Relaxed point defects in ThC2 (C2/c)

Each is one defect in a periodic cell, named by the atoms that it adds and removes. Nearby atoms may have rearranged, and its site needn't be the most stable one. Unless it was free, the lattice is the bulk crystal's, which may come from another functional.

One interstitial He atom (C12HeTh6), relaxed in r2SCAN with the lattice free:
19
Lattice="1.4576 0.1157 -6.6697 5.3391 -0.2054 6.7696 -6.2284 -6.6153 13.4219" pbc="T T T"
C 2.79 -0.589 -2.842
Th 0.462 -0.917 -1.585
C 4.857 -0.603 -0.22
Th 3.03 -1.288 1.697
C 0.734 -1.572 3.047
C -2.149 -2.705 3.675
Th 2.419 -3.209 5.178
C -3.331 -4.943 6.385
C 0.05 -2.827 6.386
C 0.554 -3.826 7.131
C 3.958 -1.732 7.129
C -2.822 -5.895 7.161
Th -1.83 -3.345 8.302
He -2.595 -5.174 9.611
C 2.52 -3.723 9.67
C -0.063 -5.16 10.567
Th -2.337 -5.468 11.963
Th 0.074 -5.723 15.089
C -2.001 -6.306 16.585
